Relaxed point defects in GaTaO4 (P2/c)

Each is one defect in a periodic cell, named by the atoms that it adds and removes. Nearby atoms may have rearranged, and its site needn't be the most stable one. Unless it was free, the lattice is the bulk crystal's, which may come from another functional.

One interstitial Zn atom (Ga16O64Ta16Zn, charge +1, atomic moments summing to 0.8 μB), loosely relaxed in r2SCAN:
97
Lattice="9.1891 -5.5747 -0.0015 -9.1891 -5.5747 0.0015 0.09 -5.5747 -9.9316" pbc="T T T"
O -5.735 -8.989 -9.565
O -1.146 -14.569 -9.53
O -5.557 -11.784 -9.541
O -0.972 -11.77 -9.521
O 3.629 -11.775 -9.533
O -1.16 -8.993 -9.527
O 3.456 -8.999 -9.528
O -0.952 -6.198 -9.533
Ga 0.082 -15.821 -8.696
Ta -2.22 -12.946 -8.695
Ta 2.382 -12.947 -8.7
Ga -4.52 -10.255 -8.706
Ga 4.686 -10.254 -8.695
Ga 0.081 -10.233 -8.701
Ta -2.213 -7.365 -8.708
Ta 2.379 -7.362 -8.679
O 1.313 -14.568 -7.865
O -3.46 -11.773 -7.86
O 1.142 -11.77 -7.873
O 5.724 -11.785 -7.855
O -3.291 -9.001 -7.867
O 1.32 -8.997 -7.871
O 1.118 -6.198 -7.851
O 5.899 -8.99 -7.835
O 3.616 -10.553 -7.068
O -5.602 -10.534 -7.078
O -0.977 -10.516 -7.071
O -5.778 -7.763 -7.065
O -1.196 -7.73 -7.053
O -0.997 -4.926 -7.051
O -1.189 -13.303 -7.041
O 3.419 -7.736 -7.021
Ga 0.103 -12.048 -6.269
Ta 2.375 -9.386 -6.262
Ga 4.658 -6.434 -6.256
Ta -6.85 -9.383 -6.215
Ta -2.247 -9.371 -6.238
Ta 6.931 -9.353 -6.218
Ga -4.529 -6.524 -6.244
Ga 0.007 -6.453 -6.24
O 1.287 -13.329 -5.385
O -3.51 -10.521 -5.364
O 1.136 -10.525 -5.386
O 5.704 -10.529 -5.366
O 1.22 -7.754 -5.417
O -3.294 -7.745 -5.371
O 5.91 -7.695 -5.327
O 1.114 -4.993 -5.333
O -0.932 -11.729 -4.643
O 3.374 -9.075 -4.558
O -5.809 -9.038 -4.581
O -1.195 -8.999 -4.58
O -5.598 -6.287 -4.609
O 3.549 -6.293 -4.55
O -1.021 -6.199 -4.56
O -1.156 -3.391 -4.567
Ga 0.061 -10.245 -3.756
Ta 2.054 -7.348 -3.752
Ga -4.558 -10.252 -3.73
Zn 4.633 -7.819 -3.736
Ta -6.873 -7.408 -3.725
Ta -2.244 -7.412 -3.738
Ta 7.211 -7.349 -3.701
Ga -4.558 -4.905 -3.734
Ga 0.015 -4.666 -3.713
O 1.1 -11.776 -2.898
O 5.89 -9.081 -2.913
O -3.305 -9.037 -2.881
O 1.23 -8.97 -2.901
O -3.513 -6.286 -2.853
O 5.715 -6.295 -2.909
O 1.271 -3.426 -2.886
O 1.011 -6.153 -2.816
O -1.041 -10.567 -2.131
O -1.211 -7.754 -2.078
O -5.82 -7.745 -2.092
O 3.359 -7.694 -2.136
O -5.63 -4.953 -2.105
O -1.059 -4.951 -2.084
O 3.58 -4.946 -2.098
O -1.14 -2.173 -2.032
Ta 2.333 -9.357 -1.252
Ta -2.259 -9.383 -1.246
Ga -4.584 -6.523 -1.217
Ga -0.029 -6.475 -1.193
Ga 4.609 -6.435 -1.205
Ta -2.297 -3.811 -1.214
Ta 2.322 -3.791 -1.224
Ga 0.07 -0.878 -1.214
O 1.07 -10.502 -0.409
O -3.336 -7.762 -0.396
O 1.264 -7.729 -0.423
O 5.847 -7.74 -0.437
O -3.541 -4.977 -0.399
O 5.674 -4.959 -0.39
O 1.051 -4.943 -0.397
O 1.272 -2.16 -0.403
